Relaxed structures from a DFT study of H on O's site in a stack of monoclinic HfO2(010) between Pt(111) electrodes

They can include metastable forms and reference structures, such as a clean host or a free molecule. Learned potentials proposed many of the starting structures, and made any amorphous part.

A periodic cell (HHf56O111Pt80), relaxed in r2SCAN:
248
Lattice="10.9768 0 0 3.1423 9.7328 0 -0.1696 0.1661 30.4492" pbc="T T T"
Pt 6.255 4.574 0.004
Pt 6.674 9.637 0.021
Pt 7.576 2.167 0.065
Pt 10.316 2.295 0.054
Pt 9.082 4.785 0.056
Pt 5.163 7.112 0.117
Pt 10.582 7.22 0.051
Pt 12.016 9.549 0.083
Pt 3.817 9.633 0.125
Pt 9.358 9.597 0.051
Pt 2.37 7.155 0.2
Pt 2.208 3.896 2.246
Pt 3.489 1.446 2.275
Pt 0.743 1.487 2.327
Pt 4.95 3.852 2.258
Pt 7.71 3.853 2.329
Pt 10.448 3.892 2.329
Pt 3.721 6.283 2.335
Pt 6.461 6.28 2.307
Pt 5.167 8.774 2.33
Pt 6.191 1.428 2.382
Pt 8.965 1.435 2.437
Pt 9.189 6.305 2.367
Pt 11.926 6.336 2.4
Pt 7.915 8.723 2.385
Pt 10.644 8.759 2.475
Pt 13.399 8.752 2.454
Pt 3.577 3.011 4.537
Pt 2.099 0.578 4.62
Pt 4.834 0.567 4.65
Pt 6.328 3.002 4.6
Pt 11.815 3.016 4.607
Pt 2.336 5.443 4.6
Pt 5.063 5.438 4.587
Pt 7.806 5.458 4.605
Pt 6.505 7.873 4.613
Pt 7.597 0.577 4.742
Pt 10.342 0.578 4.715
Pt 9.082 3.024 4.662
Pt 10.566 5.462 4.652
Pt 3.792 7.872 4.694
Pt 9.272 7.88 4.692
Pt 12.039 7.881 4.736
Pt 3.706 4.6 6.846
Pt 2.212 2.132 6.876
Pt 4.95 2.151 6.874
Pt 6.48 4.566 6.864
Pt 9.176 4.598 6.933
Pt 11.899 4.596 6.886
Pt 5.186 7.006 6.928
Pt 7.919 6.988 6.928
Pt 6.603 9.394 6.927
Pt 7.75 2.186 6.958
Pt 10.436 2.16 6.981
Pt 2.425 7.02 6.996
Pt 10.613 7.028 7.005
Pt 3.865 9.434 6.974
Pt 9.342 9.459 7.007
Pt 12.104 9.455 7.067
Pt 2.344 3.79 9.049
Pt 3.572 1.209 9.135
Pt 6.412 1.442 9.146
Pt 5.102 3.811 9.129
Pt 0.746 1.207 9.189
Pt 6.552 6.088 9.257
Pt 11.995 6.196 9.264
Pt 3.789 6.266 9.258
Pt 7.9 8.406 9.278
Pt 10.67 8.61 9.303
Pt 10.528 3.769 9.353
Pt 5.189 8.568 9.444
Pt 13.43 8.595 9.477
Pt 9.059 1.315 9.586
Pt 9.294 6.093 9.648
Pt 7.897 3.781 9.683
H 5.09 3.674 10.676
O 6.391 1.729 11.126
O 2.328 3.757 11.066
O 3.59 1.015 11.171
O 0.865 1.353 11.237
O 4.144 6.261 11.3
O 7.736 8.083 11.428
O 10.303 8.843 11.392
Hf 11.452 3.213 11.717
Hf 6.12 6.488 11.85
Hf 12.372 8.788 11.892
Hf 5.312 0.281 11.99
Hf 2.097 0.068 12.218
Hf 9.547 7.007 12.189
Hf 7.986 2.301 12.254
Hf 3.469 4.688 12.399
O 11.68 7.132 12.71
O 9.984 2.492 12.916
O 5.526 4.824 12.862
O 3.023 9.037 13.182
O 8.531 0.491 13.282
O 7.727 6.503 13.341
O 5.41 7.864 13.269
O 3.787 0.171 13.411
O 1.451 4.122 13.364
O 10.052 5.431 13.425
O 6.216 1.609 13.476
O 3.86 3.065 13.572
O 9.25 8.602 13.639
O 1.441 1.323 13.694
O 7.726 3.639 13.697
O 3.029 6.058 13.795
Hf 10.427 1.066 14.364
Hf 5.712 3.44 14.442
Hf 11.94 5.874 14.382
Hf 7.296 8.284 14.522
Hf 3.824 7.608 14.811
Hf 6.995 0.288 14.945
Hf 2.322 2.734 14.916
Hf 8.558 5.13 14.852
O 12.764 7.5 15.409
O 11.225 2.558 15.54
O 6.501 5.007 15.525
O 8.2 9.746 15.712
O 8.885 0.835 15.854
O 10.469 5.69 15.919
O 5.737 8.118 15.886
O 3.409 9.38 15.928
O 6.543 2.066 16.031
O 4.214 3.271 16.015
O 1.836 4.514 15.98
O 8.124 6.9 16.001
O 2.633 1.311 16.342
O 10.483 8.585 16.344
O 8.871 3.77 16.353
O 4.133 6.259 16.362
Hf 10.906 3.908 17.02
Hf 6.179 6.327 17.037
Hf 12.483 8.767 16.991
Hf 4.638 1.468 17.071
Hf 8.083 2.26 17.489
Hf 3.367 4.685 17.466
Hf 9.658 7.087 17.475
Hf 4.938 9.534 17.457
O 10.097 2.374 18.13
O 5.389 4.816 18.145
O 11.707 7.209 18.09
O 6.943 9.675 18.169
O 8.515 0.434 18.547
O 1.468 4.089 18.494
O 7.732 6.529 18.512
O 3.039 8.959 18.471
O 6.168 1.661 18.55
O 3.816 2.878 18.608
O 10.09 5.308 18.589
O 5.379 7.742 18.571
O 1.472 1.154 18.937
O 7.739 3.597 18.963
O 3.05 6.012 18.981
O 9.343 8.44 18.97
Hf 10.425 1.009 19.608
Hf 5.714 3.463 19.641
Hf 11.997 5.886 19.619
Hf 7.298 8.317 19.629
Hf 6.982 0.262 20.06
Hf 2.284 2.674 20.058
Hf 8.555 5.131 20.079
Hf 3.848 7.56 20.052
O 4.965 0.12 20.732
O 11.241 2.533 20.716
O 6.528 4.989 20.742
O 12.783 7.445 20.707
O 8.884 0.826 21.069
O 4.19 3.27 21.105
O 10.459 5.725 21.099
O 5.764 8.131 21.087
O 6.525 2.045 21.233
O 1.822 4.477 21.158
O 8.109 6.915 21.206
O 3.413 9.359 21.162
O 2.64 1.318 21.543
O 8.897 3.737 21.508
O 4.174 6.211 21.537
O 10.428 8.668 21.59
Hf 4.649 1.473 22.245
Hf 10.89 3.897 22.192
Hf 6.192 6.356 22.224
Hf 12.473 8.791 22.215
Hf 3.35 4.661 22.625
Hf 4.951 9.53 22.647
Hf 8.071 2.22 22.681
Hf 9.656 7.14 22.676
O 10.099 2.37 23.317
O 5.346 4.842 23.339
O 11.681 7.253 23.337
O 7.02 9.654 23.349
O 3.802 2.88 23.711
O 1.442 4.078 23.691
O 10.075 5.309 23.697
O 7.746 6.606 23.727
O 5.384 7.735 23.717
O 3.036 8.927 23.662
O 8.504 0.436 23.755
O 6.175 1.63 23.834
O 7.684 3.673 23.999
O 1.517 1.129 24.137
O 2.992 6.018 24.098
O 9.422 8.399 24.326
Hf 10.438 0.994 24.781
Hf 5.684 3.465 24.784
Hf 11.968 5.854 24.773
Hf 7.358 8.375 24.863
Hf 8.517 5.166 25.158
Hf 3.889 7.49 25.182
Hf 2.313 2.692 25.274
Hf 7.053 0.239 25.443
O 11.286 2.438 25.948
O 6.556 4.974 25.853
O 8.18 9.834 26.048
O 12.864 7.201 26.126
O 8.939 0.715 26.199
O 4.212 3.131 26.199
O 10.361 5.69 26.171
O 5.762 8.126 26.182
O 3.429 9.226 26.236
O 8.915 3.558 26.319
O 1.755 4.431 26.359
O 4.248 6.048 26.637
O 8.088 6.898 26.59
O 6.567 2.024 26.718
O 2.608 1.349 26.777
O 10.599 8.535 27.069
Hf 10.701 3.803 27.317
Hf 6.201 6.306 27.412
Hf 4.571 1.532 27.459
Hf 12.677 8.964 27.477
Hf 5.005 9.431 27.742
Hf 2.623 5.642 27.807
Hf 9.797 6.836 27.913
Hf 7.775 3.174 27.996
O 6.327 4.573 28.399
O 8.95 4.964 28.372
O 11.502 5.444 28.373
O 9.714 2.486 28.486
O 6.908 9.633 28.453
O 2.223 7.395 28.618
O 5.066 7.537 28.561
O 3.24 9.866 28.575
Pt 4.713 2.386 30.116
Pt 3.409 4.782 30.193
Pt 1.981 2.463 30.344
Pt 11.704 4.909 30.446
Pt 7.737 7.347 30.396

A periodic cell (HHf56O111Pt80), relaxed in r2SCAN:
248
Lattice="10.9768 0 0 3.1423 9.7328 0 -0.1696 0.1661 30.4492" pbc="T T T"
Pt 6.247 4.573 0.001
Pt 11.866 4.739 -0.002
Pt 6.667 9.635 0.017
Pt 9.35 9.594 0.046
Pt 7.569 2.165 0.061
Pt 10.309 2.292 0.056
Pt 9.071 4.779 0.061
Pt 5.152 7.112 0.113
Pt 10.572 7.214 0.052
Pt 12.01 9.548 0.087
Pt 3.811 9.632 0.124
Pt 2.358 7.153 0.201
Pt 2.197 3.895 2.245
Pt 3.48 1.445 2.268
Pt 0.736 1.486 2.328
Pt 4.938 3.849 2.251
Pt 7.7 3.849 2.329
Pt 10.439 3.889 2.338
Pt 3.709 6.28 2.331
Pt 6.451 6.277 2.302
Pt 5.16 8.773 2.329
Pt 6.181 1.425 2.373
Pt 8.958 1.436 2.437
Pt 9.174 6.297 2.378
Pt 11.915 6.333 2.402
Pt 7.906 8.723 2.384
Pt 10.636 8.756 2.469
Pt 13.391 8.752 2.454
Pt 3.568 3.008 4.531
Pt 2.094 0.578 4.618
Pt 4.828 0.564 4.644
Pt 6.319 2.997 4.59
Pt 11.806 3.014 4.613
Pt 2.328 5.439 4.606
Pt 5.051 5.438 4.571
Pt 7.803 5.452 4.612
Pt 6.503 7.87 4.61
Pt 7.592 0.574 4.734
Pt 10.336 0.579 4.717
Pt 9.074 3.024 4.671
Pt 10.563 5.461 4.663
Pt 3.786 7.874 4.689
Pt 9.272 7.88 4.686
Pt 12.036 7.88 4.734
Pt 3.708 4.593 6.839
Pt 6.502 4.591 6.83
Pt 2.204 2.131 6.875
Pt 4.938 2.14 6.86
Pt 11.9 4.595 6.9
Pt 5.188 7.012 6.914
Pt 7.937 7 6.924
Pt 6.601 9.395 6.926
Pt 7.737 2.185 6.952
Pt 10.428 2.158 6.989
Pt 9.18 4.596 6.96
Pt 2.431 7.021 6.994
Pt 10.626 7.032 7.006
Pt 3.865 9.435 6.975
Pt 9.345 9.458 7
Pt 12.106 9.458 7.067
Pt 3.573 1.222 9.134
Pt 6.402 1.411 9.137
Pt 2.379 3.788 9.052
Pt 5.154 3.829 9.055
Pt 0.751 1.214 9.188
Pt 6.567 6.143 9.227
Pt 3.798 6.267 9.242
Pt 12.024 6.201 9.271
Pt 7.922 8.434 9.278
Pt 10.693 8.616 9.309
Pt 10.55 3.786 9.357
Pt 5.196 8.577 9.449
Pt 13.444 8.603 9.485
Pt 9.06 1.328 9.588
Pt 9.332 6.129 9.643
Pt 7.927 3.815 9.745
H 6.271 3.977 10.347
O 6.379 1.734 11.119
O 2.371 3.725 11.072
O 3.591 1.017 11.171
O 0.868 1.347 11.235
O 4.168 6.226 11.278
O 7.744 8.084 11.43
O 10.311 8.851 11.399
Hf 11.472 3.209 11.717
Hf 6.131 6.491 11.845
Hf 12.378 8.791 11.893
Hf 5.314 0.283 11.989
Hf 2.1 0.066 12.215
Hf 9.557 7.013 12.194
Hf 7.987 2.295 12.255
Hf 3.477 4.688 12.411
O 11.687 7.136 12.716
O 5.537 4.805 12.839
O 9.991 2.492 12.907
O 3.031 9.04 13.185
O 8.538 0.492 13.287
O 7.732 6.5 13.339
O 5.413 7.855 13.262
O 3.788 0.169 13.411
O 1.461 4.129 13.362
O 10.059 5.435 13.428
O 6.221 1.608 13.475
O 3.866 3.064 13.581
O 9.254 8.603 13.643
O 1.445 1.331 13.689
O 7.735 3.633 13.702
O 3.036 6.067 13.793
Hf 10.431 1.072 14.362
Hf 5.719 3.439 14.442
Hf 11.945 5.877 14.385
Hf 7.301 8.283 14.522
Hf 3.828 7.614 14.814
Hf 7 0.289 14.947
Hf 2.326 2.735 14.92
Hf 8.563 5.13 14.851
O 12.77 7.503 15.412
O 11.227 2.563 15.539
O 6.501 5.013 15.518
O 8.203 9.748 15.713
O 8.889 0.838 15.855
O 10.473 5.692 15.922
O 5.74 8.121 15.883
O 3.413 9.384 15.93
O 6.547 2.067 16.031
O 4.219 3.273 16.018
O 1.841 4.517 15.98
O 8.128 6.9 16.001
O 2.635 1.313 16.343
O 10.487 8.586 16.345
O 8.872 3.774 16.355
O 4.137 6.262 16.363
Hf 10.909 3.911 17.022
Hf 6.182 6.329 17.036
Hf 12.486 8.771 16.993
Hf 4.641 1.47 17.072
Hf 8.086 2.262 17.49
Hf 3.371 4.688 17.467
Hf 9.661 7.088 17.476
Hf 4.941 9.536 17.459
O 10.1 2.376 18.131
O 5.394 4.817 18.143
O 11.71 7.212 18.092
O 6.945 9.677 18.17
O 8.518 0.436 18.548
O 1.471 4.092 18.494
O 7.735 6.531 18.511
O 3.042 8.96 18.473
O 6.171 1.663 18.55
O 3.819 2.881 18.609
O 10.093 5.31 18.59
O 5.382 7.743 18.57
O 1.474 1.156 18.938
O 7.742 3.599 18.965
O 3.053 6.014 18.982
O 9.345 8.442 18.97
Hf 10.427 1.012 19.61
Hf 5.716 3.465 19.642
Hf 12 5.889 19.62
Hf 7.3 8.319 19.63
Hf 6.983 0.264 20.061
Hf 2.286 2.677 20.059
Hf 8.556 5.134 20.079
Hf 3.85 7.562 20.053
O 4.966 0.122 20.733
O 11.243 2.535 20.717
O 6.529 4.992 20.742
O 12.785 7.447 20.708
O 8.885 0.828 21.07
O 4.191 3.272 21.106
O 10.461 5.727 21.099
O 5.765 8.133 21.087
O 6.526 2.047 21.233
O 1.823 4.479 21.159
O 8.11 6.917 21.206
O 3.415 9.361 21.163
O 2.641 1.321 21.544
O 8.898 3.74 21.509
O 4.175 6.213 21.538
O 10.429 8.67 21.59
Hf 4.65 1.475 22.246
Hf 10.89 3.9 22.193
Hf 6.192 6.357 22.225
Hf 12.474 8.793 22.216
Hf 3.351 4.664 22.626
Hf 4.952 9.533 22.648
Hf 8.071 2.222 22.682
Hf 9.657 7.142 22.677
O 10.1 2.372 23.317
O 5.347 4.843 23.339
O 11.681 7.255 23.337
O 7.02 9.655 23.349
O 3.802 2.882 23.712
O 1.442 4.08 23.691
O 10.075 5.311 23.698
O 7.746 6.608 23.727
O 5.384 7.737 23.717
O 3.037 8.929 23.662
O 8.504 0.438 23.755
O 6.175 1.632 23.834
O 7.684 3.674 24
O 1.517 1.132 24.137
O 2.991 6.02 24.098
O 9.422 8.401 24.327
Hf 10.437 0.996 24.781
Hf 5.683 3.467 24.786
Hf 11.966 5.856 24.774
Hf 7.357 8.376 24.863
Hf 8.516 5.169 25.159
Hf 3.888 7.492 25.182
Hf 2.312 2.695 25.275
Hf 7.052 0.242 25.444
O 11.284 2.44 25.948
O 6.554 4.978 25.852
O 8.179 9.836 26.047
O 12.862 7.204 26.125
O 8.937 0.718 26.199
O 4.21 3.133 26.199
O 10.359 5.692 26.172
O 5.76 8.128 26.182
O 3.427 9.229 26.235
O 8.912 3.562 26.321
O 1.753 4.433 26.359
O 4.245 6.05 26.637
O 8.086 6.9 26.59
O 6.564 2.028 26.716
O 2.605 1.352 26.777
O 10.597 8.538 27.071
Hf 10.698 3.804 27.319
Hf 6.198 6.308 27.412
Hf 4.569 1.534 27.459
Hf 12.675 8.965 27.474
Hf 5.001 9.434 27.743
Hf 2.619 5.645 27.808
Hf 9.794 6.837 27.913
Hf 7.772 3.175 27.998
O 6.322 4.574 28.397
O 8.946 4.966 28.377
O 11.498 5.444 28.373
O 6.906 9.631 28.449
O 9.711 2.487 28.487
O 2.213 7.396 28.619
O 5.058 7.539 28.559
O 3.235 9.866 28.574
Pt 4.706 2.384 30.113
Pt 3.4 4.78 30.192
Pt 1.972 2.462 30.338
Pt 7.729 7.343 30.402
